Relaxed structures from a DFT study of CH3CH2CH3 adsorbed on Si-terminated tetragonal WSi2(112)

They can include metastable forms and reference structures, such as a clean host or a free molecule. Learned potentials proposed many of the starting structures, and made any amorphous part.

A slab (C3H8Si60W24), relaxed in rev-vdW-DF2 with the first 48 atoms held:
95
Lattice="12.8777 0 0 -3.2607 9.6582 0 0 0 25" pbc="T T F"
Si 3.079 3.092 6
Si 9.518 3.092 6
Si -0.154 6.311 6
Si 6.285 6.311 6
Si 3.051 9.531 6
Si 9.49 9.531 6
Si 5.51 2.3 6.67
Si 11.949 2.3 6.67
Si 2.276 5.519 6.67
Si 8.715 5.519 6.67
Si -0.957 8.739 6.67
Si 5.482 8.739 6.67
W 1.479 1.485 7.322
W 7.918 1.485 7.322
W 4.685 4.705 7.322
W 11.124 4.705 7.322
W 1.451 7.924 7.322
W 7.89 7.924 7.322
Si 3.887 0.671 7.973
Si 10.326 0.671 7.973
Si 0.654 3.89 7.973
Si 7.093 3.89 7.973
Si 3.86 7.109 7.973
Si 10.299 7.109 7.973
Si 3.085 3.098 8.643
Si 9.524 3.098 8.643
Si -0.148 6.317 8.643
Si 6.29 6.317 8.643
Si 3.057 9.537 8.643
Si 9.496 9.537 8.643
W 5.493 2.283 9.294
W 11.932 2.283 9.294
W 2.26 5.503 9.294
W 8.699 5.503 9.294
W -0.973 8.722 9.294
W 5.465 8.722 9.294
Si 1.462 1.468 9.946
Si 7.901 1.468 9.946
Si 4.668 4.688 9.946
Si 11.107 4.688 9.946
Si 1.435 7.907 9.946
Si 7.874 7.907 9.946
Si 3.893 0.676 10.616
Si 10.332 0.676 10.616
Si 0.66 3.896 10.616
Si 7.099 3.896 10.616
Si 3.866 7.115 10.616
Si 10.304 7.115 10.616
W 3.078 3.09 11.269
W 9.516 3.09 11.271
W -0.156 6.309 11.27
W 6.282 6.309 11.27
W 3.05 9.529 11.27
W 9.488 9.529 11.27
Si 5.504 2.299 11.881
Si 11.943 2.299 11.882
Si 2.272 5.518 11.882
Si 8.711 5.518 11.879
Si -0.962 8.738 11.881
Si 5.477 8.738 11.882
Si 1.464 1.456 12.765
Si 7.904 1.457 12.765
Si 4.669 4.676 12.766
Si 11.109 4.676 12.768
Si 1.437 7.896 12.762
Si 7.874 7.896 12.762
W 3.917 0.703 13.178
W 10.356 0.703 13.178
W 0.685 3.923 13.175
W 7.122 3.923 13.177
W 3.889 7.142 13.178
W 10.328 7.143 13.174
Si 3.088 3.056 13.885
Si 9.527 3.058 13.887
Si -0.145 6.276 13.883
Si 6.291 6.275 13.886
Si 3.06 9.494 13.885
Si 9.498 9.492 13.886
Si -0.742 2.224 14.389
Si 5.697 2.225 14.389
Si 2.453 5.449 14.391
Si 8.887 5.457 14.38
Si -0.777 8.666 14.387
Si 5.666 8.667 14.39
H -1.366 4.986 16.159
H 9.321 4.508 17.329
C -1.438 5.018 17.262
H 10.365 6.912 17.31
H 10.401 3.094 17.357
H -0.745 7.089 17.385
H -0.484 4.606 17.634
C 10.284 4.129 17.714
C -1.591 6.467 17.718
H 10.209 4.101 18.812
H -1.644 6.535 18.815

A slab (C3H8Si60W24), relaxed in rev-vdW-DF2 with the first 48 atoms held:
95
Lattice="12.8777 0 0 -3.2607 9.6582 0 0 0 25" pbc="T T F"
Si 3.079 3.092 6
Si 9.518 3.092 6
Si -0.154 6.311 6
Si 6.285 6.311 6
Si 3.051 9.531 6
Si 9.49 9.531 6
Si 5.51 2.3 6.67
Si 11.949 2.3 6.67
Si 2.276 5.519 6.67
Si 8.715 5.519 6.67
Si -0.957 8.739 6.67
Si 5.482 8.739 6.67
W 1.479 1.485 7.322
W 7.918 1.485 7.322
W 4.685 4.705 7.322
W 11.124 4.705 7.322
W 1.451 7.924 7.322
W 7.89 7.924 7.322
Si 3.887 0.671 7.973
Si 10.326 0.671 7.973
Si 0.654 3.89 7.973
Si 7.093 3.89 7.973
Si 3.86 7.109 7.973
Si 10.299 7.109 7.973
Si 3.085 3.098 8.643
Si 9.524 3.098 8.643
Si -0.148 6.317 8.643
Si 6.29 6.317 8.643
Si 3.057 9.537 8.643
Si 9.496 9.537 8.643
W 5.493 2.283 9.294
W 11.932 2.283 9.294
W 2.26 5.503 9.294
W 8.699 5.503 9.294
W -0.973 8.722 9.294
W 5.465 8.722 9.294
Si 1.462 1.468 9.946
Si 7.901 1.468 9.946
Si 4.668 4.688 9.946
Si 11.107 4.688 9.946
Si 1.435 7.907 9.946
Si 7.874 7.907 9.946
Si 3.893 0.676 10.616
Si 10.332 0.676 10.616
Si 0.66 3.896 10.616
Si 7.099 3.896 10.616
Si 3.866 7.115 10.616
Si 10.304 7.115 10.616
W 3.078 3.09 11.27
W 9.515 3.09 11.27
W -0.156 6.31 11.27
W 6.283 6.309 11.27
W 3.05 9.528 11.269
W 9.488 9.528 11.27
Si 5.505 2.298 11.882
Si 11.944 2.298 11.878
Si 2.272 5.519 11.881
Si 8.71 5.519 11.882
Si -0.962 8.738 11.882
Si 5.476 8.738 11.882
Si 1.465 1.457 12.768
Si 7.902 1.456 12.765
Si 4.67 4.677 12.762
Si 11.107 4.677 12.762
Si 1.436 7.895 12.765
Si 7.876 7.896 12.765
W 3.918 0.703 13.175
W 10.355 0.704 13.176
W 0.683 3.924 13.173
W 7.122 3.923 13.178
W 3.889 7.142 13.178
W 10.328 7.142 13.178
Si 3.087 3.056 13.884
Si 9.524 3.056 13.886
Si -0.147 6.273 13.887
Si 6.293 6.275 13.885
Si 3.06 9.495 13.885
Si 9.499 9.497 13.886
Si 5.687 2.229 14.391
Si 12.118 2.239 14.378
Si 2.456 5.447 14.388
Si 8.899 5.448 14.39
Si -0.77 8.664 14.389
Si 5.67 8.663 14.389
H 1.816 1.763 16.167
H -0.376 1.196 17.296
C 1.721 1.793 17.268
H 0.566 3.64 17.295
H -2.501 9.486 17.346
H 2.323 3.892 17.402
C 0.594 0.857 17.7
H 2.683 1.421 17.66
C 1.498 3.234 17.72
H 0.5 0.826 18.796
H 1.422 3.3 18.817

A slab (C3H8Si60W24), relaxed in rev-vdW-DF2 with the first 48 atoms held:
95
Lattice="12.8777 0 0 -3.2607 9.6582 0 0 0 25" pbc="T T F"
Si 3.079 3.092 6
Si 9.518 3.092 6
Si -0.154 6.311 6
Si 6.285 6.311 6
Si 3.051 9.531 6
Si 9.49 9.531 6
Si 5.51 2.3 6.67
Si 11.949 2.3 6.67
Si 2.276 5.519 6.67
Si 8.715 5.519 6.67
Si -0.957 8.739 6.67
Si 5.482 8.739 6.67
W 1.479 1.485 7.322
W 7.918 1.485 7.322
W 4.685 4.705 7.322
W 11.124 4.705 7.322
W 1.451 7.924 7.322
W 7.89 7.924 7.322
Si 3.887 0.671 7.973
Si 10.326 0.671 7.973
Si 0.654 3.89 7.973
Si 7.093 3.89 7.973
Si 3.86 7.109 7.973
Si 10.299 7.109 7.973
Si 3.085 3.098 8.643
Si 9.524 3.098 8.643
Si -0.148 6.317 8.643
Si 6.29 6.317 8.643
Si 3.057 9.537 8.643
Si 9.496 9.537 8.643
W 5.493 2.283 9.294
W 11.932 2.283 9.294
W 2.26 5.503 9.294
W 8.699 5.503 9.294
W -0.973 8.722 9.294
W 5.465 8.722 9.294
Si 1.462 1.468 9.946
Si 7.901 1.468 9.946
Si 4.668 4.688 9.946
Si 11.107 4.688 9.946
Si 1.435 7.907 9.946
Si 7.874 7.907 9.946
Si 3.893 0.676 10.616
Si 10.332 0.676 10.616
Si 0.66 3.896 10.616
Si 7.099 3.896 10.616
Si 3.866 7.115 10.616
Si 10.304 7.115 10.616
W 3.078 3.09 11.271
W 9.516 3.09 11.271
W -0.156 6.309 11.268
W 6.282 6.309 11.271
W 3.05 9.529 11.271
W 9.488 9.529 11.269
Si 5.505 2.299 11.882
Si 11.943 2.299 11.882
Si 2.271 5.52 11.878
Si 8.71 5.518 11.882
Si -0.961 8.738 11.881
Si 5.477 8.738 11.881
Si 1.463 1.455 12.762
Si 7.904 1.456 12.764
Si 4.672 4.674 12.761
Si 11.11 4.676 12.766
Si 1.437 7.896 12.766
Si 7.876 7.895 12.763
W 3.917 0.703 13.178
W 10.356 0.704 13.178
W 0.685 3.923 13.174
W 7.123 3.923 13.178
W 3.89 7.143 13.177
W 10.328 7.144 13.175
Si 3.086 3.049 13.887
Si 9.527 3.055 13.888
Si -0.144 6.274 13.879
Si 6.293 6.272 13.886
Si 3.06 9.491 13.887
Si 9.498 9.493 13.886
Si -0.735 2.223 14.389
Si 5.706 2.217 14.388
Si 2.48 5.431 14.378
Si 8.906 5.444 14.388
Si -0.773 8.662 14.387
Si 5.677 8.658 14.388
H -1.313 5.442 16.462
H 0.691 7.117 16.775
H 1.025 4.611 16.937
H 11.535 3.945 17.418
C -1.039 5.003 17.436
C 0.455 5.158 17.71
C 0.901 6.619 17.737
H 1.981 6.714 17.928
H -1.639 5.515 18.206
H 0.368 7.181 18.52
H 0.708 4.677 18.67

A slab (C3H8Si60W24), relaxed in rev-vdW-DF2 with the first 48 atoms held:
95
Lattice="12.8777 0 0 -3.2607 9.6582 0 0 0 25" pbc="T T F"
Si 3.079 3.092 6
Si 9.518 3.092 6
Si -0.154 6.311 6
Si 6.285 6.311 6
Si 3.051 9.531 6
Si 9.49 9.531 6
Si 5.51 2.3 6.67
Si 11.949 2.3 6.67
Si 2.276 5.519 6.67
Si 8.715 5.519 6.67
Si -0.957 8.739 6.67
Si 5.482 8.739 6.67
W 1.479 1.485 7.322
W 7.918 1.485 7.322
W 4.685 4.705 7.322
W 11.124 4.705 7.322
W 1.451 7.924 7.322
W 7.89 7.924 7.322
Si 3.887 0.671 7.973
Si 10.326 0.671 7.973
Si 0.654 3.89 7.973
Si 7.093 3.89 7.973
Si 3.86 7.109 7.973
Si 10.299 7.109 7.973
Si 3.085 3.098 8.643
Si 9.524 3.098 8.643
Si -0.148 6.317 8.643
Si 6.29 6.317 8.643
Si 3.057 9.537 8.643
Si 9.496 9.537 8.643
W 5.493 2.283 9.294
W 11.932 2.283 9.294
W 2.26 5.503 9.294
W 8.699 5.503 9.294
W -0.973 8.722 9.294
W 5.465 8.722 9.294
Si 1.462 1.468 9.946
Si 7.901 1.468 9.946
Si 4.668 4.688 9.946
Si 11.107 4.688 9.946
Si 1.435 7.907 9.946
Si 7.874 7.907 9.946
Si 3.893 0.676 10.616
Si 10.332 0.676 10.616
Si 0.66 3.896 10.616
Si 7.099 3.896 10.616
Si 3.866 7.115 10.616
Si 10.304 7.115 10.616
W 3.077 3.09 11.27
W 9.516 3.09 11.269
W -0.156 6.309 11.27
W 6.283 6.309 11.27
W 3.049 9.529 11.271
W 9.489 9.528 11.271
Si 5.505 2.298 11.881
Si 11.944 2.299 11.88
Si 2.271 5.519 11.881
Si 8.71 5.518 11.883
Si -0.962 8.738 11.882
Si 5.477 8.739 11.88
Si 1.464 1.456 12.764
Si 7.903 1.457 12.768
Si 4.669 4.676 12.762
Si 11.11 4.677 12.761
Si 1.438 7.896 12.765
Si 7.876 7.894 12.763
W 3.917 0.704 13.177
W 10.357 0.704 13.173
W 0.684 3.923 13.178
W 7.123 3.924 13.175
W 3.89 7.143 13.177
W 10.328 7.142 13.178
Si 3.086 3.055 13.886
Si 9.528 3.055 13.882
Si -0.146 6.274 13.886
Si 6.293 6.271 13.886
Si 3.061 9.495 13.887
Si 9.498 9.492 13.887
Si -0.742 2.222 14.385
Si 5.688 2.233 14.387
Si 2.465 5.445 14.388
Si 8.903 5.439 14.392
Si -0.766 8.661 14.389
Si 5.678 8.658 14.384
H 8.357 1.885 16.168
H 10.3 0.705 17.256
C 8.414 1.793 17.269
H 4.63 9.335 17.29
H 6.486 0.764 17.397
H 10.492 2.471 17.352
C 7.532 0.629 17.716
C 9.872 1.624 17.687
H 8.015 2.741 17.67
H 7.538 0.523 18.812
H 9.965 1.554 18.782

A slab (C3H8Si60W24), relaxed in rev-vdW-DF2 with the first 48 atoms held:
95
Lattice="12.8777 0 0 -3.2607 9.6582 0 0 0 25" pbc="T T F"
Si 3.079 3.092 6
Si 9.518 3.092 6
Si -0.154 6.311 6
Si 6.285 6.311 6
Si 3.051 9.531 6
Si 9.49 9.531 6
Si 5.51 2.3 6.67
Si 11.949 2.3 6.67
Si 2.276 5.519 6.67
Si 8.715 5.519 6.67
Si -0.957 8.739 6.67
Si 5.482 8.739 6.67
W 1.479 1.485 7.322
W 7.918 1.485 7.322
W 4.685 4.705 7.322
W 11.124 4.705 7.322
W 1.451 7.924 7.322
W 7.89 7.924 7.322
Si 3.887 0.671 7.973
Si 10.326 0.671 7.973
Si 0.654 3.89 7.973
Si 7.093 3.89 7.973
Si 3.86 7.109 7.973
Si 10.299 7.109 7.973
Si 3.085 3.098 8.643
Si 9.524 3.098 8.643
Si -0.148 6.317 8.643
Si 6.29 6.317 8.643
Si 3.057 9.537 8.643
Si 9.496 9.537 8.643
W 5.493 2.283 9.294
W 11.932 2.283 9.294
W 2.26 5.503 9.294
W 8.699 5.503 9.294
W -0.973 8.722 9.294
W 5.465 8.722 9.294
Si 1.462 1.468 9.946
Si 7.901 1.468 9.946
Si 4.668 4.688 9.946
Si 11.107 4.688 9.946
Si 1.435 7.907 9.946
Si 7.874 7.907 9.946
Si 3.893 0.676 10.616
Si 10.332 0.676 10.616
Si 0.66 3.896 10.616
Si 7.099 3.896 10.616
Si 3.866 7.115 10.616
Si 10.304 7.115 10.616
W 3.077 3.09 11.268
W 9.516 3.09 11.27
W -0.156 6.31 11.27
W 6.283 6.309 11.271
W 3.05 9.528 11.269
W 9.488 9.528 11.271
Si 5.505 2.299 11.881
Si 11.943 2.299 11.88
Si 2.272 5.519 11.878
Si 8.71 5.519 11.882
Si -0.962 8.738 11.881
Si 5.477 8.738 11.881
Si 1.464 1.456 12.767
Si 7.903 1.456 12.765
Si 4.67 4.676 12.765
Si 11.108 4.676 12.762
Si 1.436 7.895 12.763
Si 7.876 7.896 12.765
W 3.919 0.703 13.175
W 10.356 0.704 13.178
W 0.683 3.924 13.174
W 7.123 3.923 13.178
W 3.89 7.143 13.177
W 10.328 7.142 13.178
Si 3.087 3.056 13.88
Si 9.525 3.055 13.886
Si -0.148 6.274 13.887
Si 6.293 6.274 13.887
Si 3.06 9.493 13.885
Si 9.5 9.495 13.887
Si -0.749 2.231 14.385
Si 5.695 2.223 14.389
Si 8.903 5.444 14.389
Si 2.455 5.452 14.38
Si -0.769 8.664 14.388
Si 5.671 8.662 14.389
H 2.14 1.66 16.452
H 3.88 3.588 16.831
H 1.379 4.018 16.932
H 0.625 1.667 17.384
C 1.692 1.938 17.421
C 1.889 3.424 17.712
C 3.363 3.82 17.778
H 3.49 4.895 17.971
H 2.172 1.315 18.193
H 3.884 3.269 18.577
H 1.394 3.685 18.663
